Relaxed point defects in Mg2H4As2O9 (P21/c)

Each is one defect in a periodic cell, named by the atoms that it adds and removes. Nearby atoms may have rearranged, and its site needn't be the most stable one. Unless it was free, the lattice is the bulk crystal's, which may come from another functional.

One interstitial Li atom (As16H32LiMg16O72), relaxed in r2SCAN with the lattice free:
137
Lattice="-5.9705 -0.0203 7.6605 -12.9749 0.0052 0.011 -19.457 -14.1549 0.0586" pbc="T T T"
O -16.662 -5.263 0.214
O -10.188 -5.263 0.211
As -25.599 -11.538 0.474
As -19.112 -11.542 0.467
O -24.396 -10.373 0.621
O -17.916 -10.369 0.606
O -10.128 -2.258 0.585
O -3.579 -2.246 0.61
Mg -8.158 -5.411 0.681
Mg -14.645 -5.435 0.79
O -18.31 -7.519 0.958
O -11.781 -7.531 0.962
H -10.95 -1.917 0.977
H -4.379 -1.861 1.008
O -31.364 -13.007 1.119
O -24.881 -13.008 1.117
Mg -22.38 -10.566 1.126
Mg -15.908 -10.586 1.128
O -13.018 -2.217 1.124
O -6.497 -2.107 1.13
As -11.354 -5.951 1.218
As -17.871 -5.935 1.187
O -12.719 -4.971 1.328
O -19.213 -4.917 1.296
H -9.655 -2.675 1.324
H -16.099 -2.684 1.358
O -26.887 -11.136 1.491
O -20.396 -11.143 1.488
H -13.837 -0.65 1.577
H -7.352 -0.638 1.583
H -20.111 -7.459 1.847
O -27.443 -14.1 1.929
O -20.944 -14.11 1.904
H -8.861 -0.364 1.898
H -2.364 -0.367 1.859
O -14.546 -7.06 2.025
O -20.965 -7.016 1.998
H -13.663 -7.46 2.055
H -15.177 -7.766 2.29
H -21.599 -7.716 2.263
O -15.044 -4.077 2.396
O -8.545 -4.056 2.443
O -29.243 -12.029 2.605
O -22.751 -12.021 2.592
H -25.871 -9.807 2.57
H -19.376 -9.795 2.582
As -30.594 -13.021 2.707
As -24.104 -13.009 2.701
O -16.01 -9.258 2.737
O -22.467 -9.232 2.731
Mg -19.543 -3.41 2.702
O -17.155 -5.907 2.825
O -10.564 -5.94 2.805
Mg -13.067 -3.487 2.77
H -18.054 -9.06 2.897
H -24.588 -9.008 2.884
O -10.719 -0.446 2.884
O -4.236 -0.436 2.878
Mg -27.318 -12.516 3.225
Mg -20.831 -12.512 3.207
O -17.515 -3.239 3.235
O -25.396 -9.362 3.293
O -18.879 -9.376 3.306
O -11.064 -3.285 3.278
As -16.338 -4.437 3.433
As -9.861 -4.45 3.434
O -31.774 -12.359 3.706
O -25.282 -12.346 3.7
O -13.179 -1.783 4.005
O -6.691 -1.839 4.021
H -18.788 -5.556 4.057
As -28.589 -9.694 4.306
As -22.097 -9.684 4.289
O -27.392 -10.863 4.446
O -20.898 -10.852 4.441
O -19.347 -4.844 4.415
O -13.07 -4.773 4.437
Mg -17.619 -1.616 4.488
Mg -11.149 -1.622 4.491
O -34.249 -13.691 4.811
O -27.732 -13.716 4.821
H -13.873 -5.13 4.851
Mg -25.376 -10.663 4.953
Mg -18.882 -10.682 4.951
O -27.88 -8.218 4.95
O -21.375 -8.211 4.964
O -22.496 -4.885 5.038
O -15.998 -4.894 5.008
H -18.769 -4.31 5.017
As -14.364 -1.114 4.998
As -7.876 -1.147 5.005
O -15.711 -2.113 5.123
O -9.237 -2.13 5.121
H -12.585 -4.336 5.159
O -29.874 -10.092 5.33
O -23.384 -10.081 5.31
H -23.39 -6.414 5.454
H -16.827 -6.413 5.534
Li -20.755 -5.334 5.58
O -23.989 -7.127 5.749
H -36.11 -13.783 5.85
H -29.595 -13.77 5.822
O -17.47 -7.12 5.765
H -24.872 -6.725 5.829
O -17.529 -0.046 5.802
O -11.016 -0.029 5.784
H -31.105 -13.484 6.118
H -24.645 -13.505 6.115
H -18.285 -6.681 6.059
O -18.068 -3.079 6.181
O -11.589 -2.989 6.224
H -28.84 -11.443 6.403
H -22.357 -11.444 6.391
O -25.743 -9.213 6.415
O -19.239 -9.22 6.439
As -27.09 -8.216 6.53
O -31.956 -11.992 6.574
O -25.471 -11.994 6.566
As -20.604 -8.26 6.55
Mg -16.065 -3.575 6.603
Mg -22.626 -3.523 6.649
O -7.109 -1.193 6.594
O -13.595 -1.11 6.59
H -34.042 -12.224 6.726
H -27.54 -12.212 6.723
O -20.195 -6.654 6.793
O -26.668 -6.633 6.762
Mg -23.827 -8.741 7.035
O -20.56 -3.88 7.031
O -28.358 -11.877 7.128
O -21.879 -11.878 7.118
Mg -30.277 -8.753 7.058
O -14.069 -3.765 7.121
As -19.359 -2.677 7.217
As -12.88 -2.58 7.239
O -28.257 -8.885 7.54
O -21.788 -8.894 7.551
